Relaxed structures from a DFT study of cyclo[CCCHCHCH] adsorbed on Al/Ni-terminated NiAl(110)

They can include metastable forms and reference structures, such as a clean host or a free molecule. Learned potentials proposed many of the starting structures, and made any amorphous part.

A slab (Al32C5H3Ni32), relaxed in rev-vdW-DF2 with the first 32 atoms held:
72
Lattice="9.9787 0 0 -3.3262 9.408 0 0 0 25" pbc="T T F"
Ni 0 0 6
Al 2.495 0 6
Ni 4.989 0 6
Al 7.484 0 6
Al -0.832 2.352 6
Ni 1.663 2.352 6
Al 4.158 2.352 6
Ni 6.652 2.352 6
Ni -1.663 4.704 6
Al 0.832 4.704 6
Ni 3.326 4.704 6
Al 5.821 4.704 6
Al -2.495 7.056 6
Ni 0 7.056 6
Al 2.495 7.056 6
Ni 4.989 7.056 6
Al 0.832 1.176 8.037
Ni 3.326 1.176 8.037
Al 5.821 1.176 8.037
Ni 8.316 1.176 8.037
Ni 0 3.528 8.037
Al 2.495 3.528 8.037
Ni 4.989 3.528 8.037
Al 7.484 3.528 8.037
Al -0.832 5.88 8.037
Ni 1.663 5.88 8.037
Al 4.158 5.88 8.037
Ni 6.653 5.88 8.037
Ni -1.663 8.232 8.037
Al 0.832 8.232 8.037
Ni 3.326 8.232 8.037
Al 5.821 8.232 8.037
Al 2.495 0 10.046
Ni 4.98 0.019 10.014
Al 7.484 0 10.023
Ni 6.632 2.347 10.017
Al 9.131 2.333 10.03
Al 4.141 2.353 10.04
Al 5.821 4.704 10.032
Al -2.478 7.055 10.04
Al 2.511 7.075 10.03
Ni 5.009 7.061 10.016
Ni -3.317 9.389 10.015
Ni 1.648 2.391 10.104
Ni -1.658 4.714 10.054
Ni 3.321 4.694 10.055
Ni 0.015 7.016 10.103
Al 0.832 4.704 10.17
Ni 4.97 3.529 11.944
Ni 6.673 5.878 11.944
Ni 8.266 1.117 11.96
Ni 3.311 1.189 11.97
Ni -1.647 8.218 11.971
Ni 3.376 8.291 11.96
Ni -0.217 3.295 12.093
Al 7.394 3.497 12.142
Al 4.248 5.911 12.142
Ni 1.88 6.112 12.094
Al 0.818 1.118 12.162
Al 5.796 1.181 12.171
Al 2.516 3.534 12.227
Al -0.852 5.873 12.228
Al 5.846 8.227 12.171
Al 0.845 8.289 12.161
C 0.094 4.642 13.531
C 1.571 4.764 13.531
C -0.308 4.609 14.898
C 1.974 4.792 14.899
H -1.339 4.55 15.252
H 3.004 4.848 15.253
C 0.833 4.698 15.714
H 0.833 4.695 16.804

A slab (Al32C5H3Ni32), relaxed in rev-vdW-DF2 with the first 32 atoms held:
72
Lattice="9.9787 0 0 -3.3262 9.408 0 0 0 25" pbc="T T F"
Ni 0 0 6
Al 2.495 0 6
Ni 4.989 0 6
Al 7.484 0 6
Al -0.832 2.352 6
Ni 1.663 2.352 6
Al 4.158 2.352 6
Ni 6.652 2.352 6
Ni -1.663 4.704 6
Al 0.832 4.704 6
Ni 3.326 4.704 6
Al 5.821 4.704 6
Al -2.495 7.056 6
Ni 0 7.056 6
Al 2.495 7.056 6
Ni 4.989 7.056 6
Al 0.832 1.176 8.037
Ni 3.326 1.176 8.037
Al 5.821 1.176 8.037
Ni 8.316 1.176 8.037
Ni 0 3.528 8.037
Al 2.495 3.528 8.037
Ni 4.989 3.528 8.037
Al 7.484 3.528 8.037
Al -0.832 5.88 8.037
Ni 1.663 5.88 8.037
Al 4.158 5.88 8.037
Ni 6.653 5.88 8.037
Ni -1.663 8.232 8.037
Al 0.832 8.232 8.037
Ni 3.326 8.232 8.037
Al 5.821 8.232 8.037
Ni 0 0 10.032
Al 2.497 0.028 10.032
Ni 4.989 0 10.027
Al 4.136 2.341 10.035
Ni -1.663 4.704 10.038
Ni 3.326 4.704 10.021
Al 2.517 7.068 10.035
Al 4.156 9.381 10.033
Ni 6.642 2.34 10.061
Ni 1.617 2.392 10.082
Al 9.133 2.352 10.071
Al 0.826 4.726 10.059
Al 5.826 4.683 10.059
Ni 5.035 7.016 10.081
Al -2.481 7.057 10.071
Ni 0.01 7.068 10.06
Ni 4.927 3.462 11.949
Ni 1.725 5.946 11.948
Ni 8.275 1.084 11.955
Ni 3.317 1.18 11.984
Ni 0.019 3.551 12.013
Ni 6.633 5.857 12.012
Ni 3.335 8.228 11.984
Ni -1.623 8.325 11.955
Al 5.803 1.148 12.191
Al 0.811 1.189 12.159
Al 7.462 3.419 12.173
Al 2.5 3.54 12.152
Al 4.152 5.869 12.152
Al -0.81 5.99 12.17
Al 5.841 8.22 12.158
Al 0.849 8.261 12.191
C -0.943 4.447 13.504
C 7.598 4.965 13.504
C -0.578 4.331 14.875
C 7.237 5.091 14.875
H 0.387 3.973 15.23
H 6.273 5.452 15.23
C -1.659 4.714 15.682
H -1.657 4.719 16.771

A slab (Al32C5H3Ni32), relaxed in rev-vdW-DF2 with the first 32 atoms held:
72
Lattice="9.9787 0 0 -3.3262 9.408 0 0 0 25" pbc="T T F"
Ni 0 0 6
Al 2.495 0 6
Ni 4.989 0 6
Al 7.484 0 6
Al -0.832 2.352 6
Ni 1.663 2.352 6
Al 4.158 2.352 6
Ni 6.652 2.352 6
Ni -1.663 4.704 6
Al 0.832 4.704 6
Ni 3.326 4.704 6
Al 5.821 4.704 6
Al -2.495 7.056 6
Ni 0 7.056 6
Al 2.495 7.056 6
Ni 4.989 7.056 6
Al 0.832 1.176 8.037
Ni 3.326 1.176 8.037
Al 5.821 1.176 8.037
Ni 8.316 1.176 8.037
Ni 0 3.528 8.037
Al 2.495 3.528 8.037
Ni 4.989 3.528 8.037
Al 7.484 3.528 8.037
Al -0.832 5.88 8.037
Ni 1.663 5.88 8.037
Al 4.158 5.88 8.037
Ni 6.653 5.88 8.037
Ni -1.663 8.232 8.037
Al 0.832 8.232 8.037
Ni 3.326 8.232 8.037
Al 5.821 8.232 8.037
Al 7.496 0.022 10.031
Ni 1.665 2.332 10.017
Al -0.832 2.352 10.023
Al 4.158 2.352 10.032
Ni 6.65 2.373 10.017
Al 0.819 4.683 10.031
Al 5.815 4.72 10.04
Ni 8.294 4.707 10.014
Al -2.495 7.056 10.046
Ni -3.306 9.406 10.014
Al -0.826 9.393 10.04
Ni 3.334 4.712 10.054
Ni 0.043 7.055 10.103
Ni 4.946 7.057 10.103
Ni 1.655 9.401 10.054
Al 2.494 7.056 10.169
Ni 3.334 1.159 11.944
Ni 4.981 3.546 11.944
Ni 8.354 1.243 11.961
Ni -0.04 3.462 11.961
Ni 6.635 5.891 11.97
Ni -1.647 8.222 11.97
Al 5.82 1.271 12.143
Al 2.495 3.434 12.142
Ni 1.516 5.6 12.094
Ni 3.472 8.513 12.095
Al 0.844 1.154 12.172
Al 7.47 3.551 12.171
Al -0.882 5.848 12.16
Al 4.159 5.858 12.227
Al 0.829 8.255 12.227
Al 5.87 8.265 12.16
C 2.684 6.34 13.53
C 2.305 7.772 13.531
C 2.787 5.949 14.898
C 2.198 8.162 14.898
H 3.077 4.958 15.251
H 1.909 9.152 15.252
C 2.492 7.055 15.713
H 2.49 7.054 16.803

A slab (Al32C5H3Ni32), relaxed in rev-vdW-DF2 with the first 32 atoms held:
72
Lattice="9.9787 0 0 -3.3262 9.408 0 0 0 25" pbc="T T F"
Ni 0 0 6
Al 2.495 0 6
Ni 4.989 0 6
Al 7.484 0 6
Al -0.832 2.352 6
Ni 1.663 2.352 6
Al 4.158 2.352 6
Ni 6.652 2.352 6
Ni -1.663 4.704 6
Al 0.832 4.704 6
Ni 3.326 4.704 6
Al 5.821 4.704 6
Al -2.495 7.056 6
Ni 0 7.056 6
Al 2.495 7.056 6
Ni 4.989 7.056 6
Al 0.832 1.176 8.037
Ni 3.326 1.176 8.037
Al 5.821 1.176 8.037
Ni 8.316 1.176 8.037
Ni 0 3.528 8.037
Al 2.495 3.528 8.037
Ni 4.989 3.528 8.037
Al 7.484 3.528 8.037
Al -0.832 5.88 8.037
Ni 1.663 5.88 8.037
Al 4.158 5.88 8.037
Ni 6.653 5.88 8.037
Ni -1.663 8.232 8.037
Al 0.832 8.232 8.037
Ni 3.326 8.232 8.037
Al 5.821 8.232 8.037
Al 2.495 0 10.032
Al -0.815 2.371 10.03
Ni 1.683 2.357 10.017
Al 4.175 2.351 10.04
Al 0.832 4.704 10.023
Ni 3.336 4.685 10.015
Al 5.821 4.704 10.046
Ni 8.306 4.723 10.014
Al 2.479 7.037 10.03
Ni -0.02 7.051 10.016
Al 7.467 7.057 10.04
Ni 4.994 0.01 10.055
Ni 6.668 2.312 10.104
Ni 4.974 7.096 10.102
Ni 6.648 9.398 10.054
Al 7.484 0 10.17
Ni 3.346 1.174 11.944
Ni -1.684 8.234 11.944
Ni 5.005 3.515 11.971
Ni 0.05 3.587 11.96
Ni 1.613 5.821 11.96
Ni 6.637 5.893 11.971
Al 0.921 1.207 12.142
Ni 8.533 1.409 12.092
Ni 3.109 7.999 12.094
Al 0.741 8.201 12.142
Al 5.8 1.169 12.229
Al 2.52 3.523 12.171
Al 7.497 3.586 12.161
Al 4.144 5.823 12.161
Al -0.857 5.885 12.171
Al 5.841 8.239 12.227
C 8.223 0.062 13.531
C 3.42 9.347 13.533
C 8.628 0.083 14.897
C 3.02 9.304 14.901
H 9.659 0.139 15.249
H 1.99 9.241 15.256
C 4.162 9.39 15.715
H 4.165 9.38 16.804

A slab (Al32C5H3Ni32), relaxed in rev-vdW-DF2 with the first 32 atoms held:
72
Lattice="9.9787 0 0 -3.3262 9.408 0 0 0 25" pbc="T T F"
Ni 0 0 6
Al 2.495 0 6
Ni 4.989 0 6
Al 7.484 0 6
Al -0.832 2.352 6
Ni 1.663 2.352 6
Al 4.158 2.352 6
Ni 6.652 2.352 6
Ni -1.663 4.704 6
Al 0.832 4.704 6
Ni 3.326 4.704 6
Al 5.821 4.704 6
Al -2.495 7.056 6
Ni 0 7.056 6
Al 2.495 7.056 6
Ni 4.989 7.056 6
Al 0.832 1.176 8.037
Ni 3.326 1.176 8.037
Al 5.821 1.176 8.037
Ni 8.316 1.176 8.037
Ni 0 3.528 8.037
Al 2.495 3.528 8.037
Ni 4.989 3.528 8.037
Al 7.484 3.528 8.037
Al -0.832 5.88 8.037
Ni 1.663 5.88 8.037
Al 4.158 5.88 8.037
Ni 6.653 5.88 8.037
Ni -1.663 8.232 8.037
Al 0.832 8.232 8.037
Ni 3.326 8.232 8.037
Al 5.821 8.232 8.037
Al 2.507 0.006 10.046
Ni 5 0.009 10.047
Al 4.141 2.343 10.048
Ni 6.632 2.343 10.038
Al 9.138 2.355 10.036
Al 0.806 4.714 10.036
Ni 8.284 4.707 10.028
Al -2.494 7.051 10.048
Ni 0.01 7.059 10.028
Al 2.519 7.06 10.029
Ni 5.01 7.054 10.031
Ni 0.048 0.027 10.079
Ni 1.663 2.377 10.071
Ni 3.3 4.68 10.054
Al 5.789 4.672 10.109
Al 4.191 9.402 10.05
Ni -0.065 3.544 11.932
Ni 1.676 5.913 11.934
Ni -1.636 8.187 11.946
Ni 3.526 0.976 11.999
Ni 8.374 1.18 11.983
Ni 6.662 5.888 11.986
Ni 3.394 8.203 11.973
Ni 4.885 3.358 12.079
Al 4.188 5.877 12.128
Al 5.945 1.109 12.159
Al 0.878 1.234 12.225
Al 7.442 3.524 12.156
Al 2.369 3.663 12.216
Al -0.829 5.87 12.162
Al 0.906 8.15 12.156
Al 5.87 8.237 12.179
C 2.447 1.55 13.533
C 3.513 2.624 13.497
C 3.967 2.748 14.848
C 2.36 1.12 14.89
H 4.741 3.44 15.178
H 1.652 0.38 15.262
C 3.267 1.854 15.67
H 3.407 1.746 16.745
